Relaxed structures from a DFT study of interstitial N in a stack of amorphous HfO2 between Ti3AlC(001) electrodes

They can include metastable forms and reference structures, such as a clean host or a free molecule. Learned potentials proposed many of the starting structures, and made any amorphous part.

A periodic cell (Al24C16Hf63NO126Ti56, net moment 0.8 μB), relaxed in r2SCAN:
286
Lattice="11.7866 0 0 0 11.7866 0 0.6227 -0.4848 26.7096" pbc="T T T"
Al 10.192 2.451 0.039
Ti 1.811 8.119 0.01
Al 7.433 11.078 0.019
Al 4.39 2.13 0.071
Al 1.637 10.85 0.068
Al 7.403 5.142 0.234
Al 4.541 7.985 0.18
Ti 0.063 6.657 1.819
Ti 8.948 9.586 1.771
Ti 8.929 0.799 1.944
Ti 0.057 3.699 1.934
Ti 2.98 3.669 1.867
Ti 8.977 6.705 1.934
Ti 2.987 0.669 2.043
Ti 5.937 0.711 1.951
C 1.536 2.187 1.99
C 7.408 2.214 2.046
C 4.481 5.126 2.042
C 10.371 5.183 1.963
Ti 2.97 6.544 2.037
C 7.466 8.106 1.973
Ti 0.099 9.583 1.975
Ti 6 9.573 2.01
C 4.478 11.002 1.997
C 10.387 11.058 1.989
Ti 5.912 3.634 2.129
Ti 8.876 3.721 2.127
C 1.55 8.079 2.085
Ti 0.08 0.717 2.213
Ti 5.983 6.611 2.204
Ti 3.073 9.489 2.208
Ti 7.36 2.098 4.112
Al 4.464 2.168 4.105
Al 10.361 2.235 4.084
Ti 1.601 2.323 4.067
Ti 4.344 5.037 4.124
Al 1.52 5.119 4.111
Al 7.462 5.139 4.092
Ti 10.517 5.24 4.068
Ti 1.446 7.927 4.132
Al 4.51 8.065 4.115
Al 10.402 8.107 4.056
Ti 7.547 8.248 4.059
Al 1.544 11.008 4.104
Ti 10.268 10.966 4.073
Ti 4.62 11.084 4.111
Al 7.446 11.061 4.081
Ti 11.821 0.766 6.012
Ti 5.976 6.603 5.982
Ti 3.059 9.519 6.048
Ti 3 0.706 6.136
C 1.532 2.202 6.106
Ti 8.933 3.666 6.08
C 10.392 5.166 6.143
Ti 8.929 6.649 6.062
C 7.423 8.099 6.134
Ti 11.842 9.561 6.137
Ti 8.882 0.722 6.222
C 7.425 2.198 6.195
Ti 5.96 3.649 6.17
C 4.5 5.12 6.218
Ti 2.991 6.545 6.213
C 1.556 8.089 6.205
C 4.476 11.01 6.219
C 10.38 11.056 6.159
Ti 5.893 0.754 6.284
Ti 11.856 3.683 6.311
Ti 6.03 9.635 6.272
Ti 8.892 9.591 6.257
Ti 3.088 3.576 6.352
Ti 11.873 6.619 6.399
Al 7.45 5.19 7.966
Al 4.582 7.941 7.991
Al 1.482 11.068 7.967
Al 1.676 5.098 8.101
Al 10.315 8.112 8.068
Al 4.421 2.025 8.219
Ti 1.49 2.075 8.157
Ti 10.176 5.201 8.205
Ti 7.435 7.912 8.215
Ti 1.788 8.457 8.224
Al 10.354 2.198 8.258
Ti 7.538 2.273 8.264
Ti 4.839 5.055 8.319
Ti 4.223 10.927 8.335
Ti 10.272 11.086 8.27
Al 7.391 11.199 8.268
N 8.901 0.779 8.372
O 4.101 1.141 9.918
O 1.639 5.291 9.924
Hf 11.933 6.894 9.948
O 6.687 11.22 9.948
O 1.307 2.281 10.08
O 10.563 2.617 10.078
O 10.661 5.301 10.109
Hf 3.384 6.574 10.229
O 7.412 8.09 10.25
O 4.182 10.086 10.166
O 7.278 2.453 10.311
O 10.279 10.73 10.271
O 4.732 4.965 10.611
O 1.862 8.058 10.608
Hf 6.556 6.157 10.794
Hf 9.354 8.959 10.784
O 1.355 -0.183 10.919
Hf 11.243 0.674 10.881
Hf 0.271 3.943 10.881
Hf 5.946 1.049 11.02
Hf 5.952 9.541 11.051
O 4.991 7.547 11.168
Hf 2.473 9.969 11.195
Hf 2.684 1.593 11.445
O 8.281 5.232 11.422
O 10.939 7.907 11.429
Hf 8.684 3.14 11.658
O 9.502 1.305 11.803
O 0.399 5.851 12.006
O 8.086 10.095 12.006
O 4.53 2.425 12.102
O 2.155 3.597 12.143
O 5.397 11.178 12.176
O 10.57 3.948 12.401
Hf 10.055 6.043 12.444
O 8.733 7.639 12.516
O 0.79 1.62 12.574
O 3.081 6.32 12.587
O 2.964 -0.055 12.738
O 7.131 1.073 12.679
Hf 4.118 4.314 12.68
O 10.981 11.422 12.723
O 3.656 9.201 12.766
O 1.106 9.548 12.843
O 6.178 8.696 12.919
Hf 8.945 -0.151 13.038
O 5.748 5.66 12.989
Hf 1.106 7.513 12.974
O 7.579 3.486 13.282
Hf 4.61 7.528 13.46
Hf 1.019 11.483 13.564
Hf 7.877 8.724 13.934
O 11.18 7.052 14
Hf 4.578 10.827 13.979
Hf 1.043 3.096 14.056
O 9.544 9.942 14.247
O 9.131 5.544 14.351
Hf 6.774 1.888 14.502
O 2.969 4.005 14.498
O 8.703 1.042 14.63
Hf 7.041 5.025 14.593
O 6.836 10.606 14.564
O 5.428 3.528 14.698
O 4.839 0.974 14.763
O 11.248 2.296 14.795
O 2.033 7.594 14.771
O 6.891 7.206 14.94
O 2.054 1.564 15.008
O 4.65 8.968 15.155
O 2.72 10.734 15.21
O 0.709 4.933 15.274
O 4.32 6.512 15.333
O 11.994 11.121 15.377
Hf 10.664 5.902 15.662
Hf 3.815 2.537 15.774
O 7.95 3.233 15.77
Hf 2.557 5.685 15.886
Hf 10.582 9.803 15.941
Hf 9.818 1.984 16.036
Hf 2.821 8.892 16.116
O 8.592 8.979 16.343
Hf 7.554 10.835 16.428
O 9.559 -0.277 16.547
O 6.79 0.92 16.477
O 10.245 4.007 16.603
O 6.618 5.263 16.644
O 11.123 7.843 16.636
Hf 5.785 7.513 16.682
Hf 1.67 0.08 16.824
O 3.478 4.326 16.995
O 9.186 6.279 17.042
O 6.161 9.658 17.244
O 1.378 9.82 17.302
O 11.52 1.058 17.374
O 2.253 2.064 17.433
Hf 8.402 4.441 17.408
O 2.007 7.094 17.352
O 4.925 2.384 17.596
O 3.659 -0.183 17.681
O 3.96 8.694 17.847
O 8.964 1.926 18.013
O 4.739 6.379 17.971
Hf 9.107 8.003 18.129
O 10.443 9.766 18.138
O 7.126 7.402 18.284
Hf 6.902 1.501 18.371
Hf 5.026 4.412 18.407
Hf 0.472 8.352 18.402
O 7.869 11.426 18.505
Hf 9.908 0.027 18.597
Hf 0.563 2.439 18.718
O 6.995 3.538 18.703
Hf 4.936 10.334 18.721
O 1.644 0.306 19.141
Hf 3.524 1.47 19.055
O 11.806 4.304 19.094
O 8.945 4.969 19.31
Hf 3.327 7.122 19.278
O 10.717 7.252 19.386
O 5.439 0.504 19.498
O 10.873 1.566 19.828
O 3.527 5.191 19.793
O 1.472 7.437 19.898
O 2.045 2.748 20.007
O 8.501 8.569 19.999
O 4.798 2.988 20.102
O 6.084 5.355 20.127
O 0.47 9.698 20.065
Hf 10.67 5.338 20.242
O 6.202 9.586 20.191
Hf 6.74 7.39 20.299
O 3.574 9.979 20.277
O 9.376 -0.364 20.652
O 7.654 1.927 20.743
Hf 7.652 4.094 20.677
O 4.69 7.623 20.696
Hf 1.854 10.985 20.938
O 3.452 0.883 21.122
Hf 9.627 1.54 21.341
O 9.67 3.688 21.438
O 8.073 6.127 21.428
Hf 8.028 10.021 21.36
Hf 11.625 8.346 21.495
Hf 5.366 1.526 21.584
Hf 4.525 4.794 21.551
O 0.837 0.747 21.816
O 11.31 6.229 21.916
Hf 4.828 9.464 21.935
Hf 1.914 2.45 21.985
O 6.182 11.319 22.072
O 6.271 3.498 22.216
O 6.868 8.405 22.268
O 9.825 8.881 22.267
O 3.731 3.145 22.504
O 0.579 3.841 22.605
O 3.052 5.65 22.629
O 1.368 7.712 22.567
O 0.651 10.107 22.605
O 5.667 6.043 22.839
O 3.202 10.563 22.763
O 10.516 1.665 23.097
Hf 7.517 6.616 23.301
O 8.357 10.697 23.284
Hf 1.119 5.825 23.41
O 4.025 8.263 23.363
Hf 10.411 3.813 23.566
O 5.125 1.342 23.655
O 8.415 4.64 23.661
Hf 12.085 0.217 23.775
O 2.168 1.529 23.9
Hf 2.077 9.019 23.923
Hf 6.883 -0.085 24.182
Hf 6.847 3.523 24.284
Hf 4.155 6.439 24.297
Hf 9.681 9.267 24.286
Hf 3.658 -0.024 24.599
O 7.716 1.76 24.587
O 11.295 5.307 24.59
O 5.301 10.528 24.578
Hf 3.556 2.988 24.717
O 4.99 4.443 24.651
O 8.435 7.692 24.688
O 11.376 8.252 24.744
O 10.693 10.93 24.68
O 2.196 7.09 24.809
O 2.238 4.532 24.858
O 1.736 10.891 24.91
O 10.33 3.083 25.37
O 11.953 1.027 25.682
Ti 10.926 4.684 26.546
Al 11.222 7.77 26.52
Ti 7.895 7.49 26.594
Ti 5.152 10.27 26.608
Ti 1.826 1.522 26.659
Ti 7.962 1.805 26.681
Al 2.101 4.609 26.702
Ti 5.384 4.718 26.678
Ti 11.118 10.995 26.652
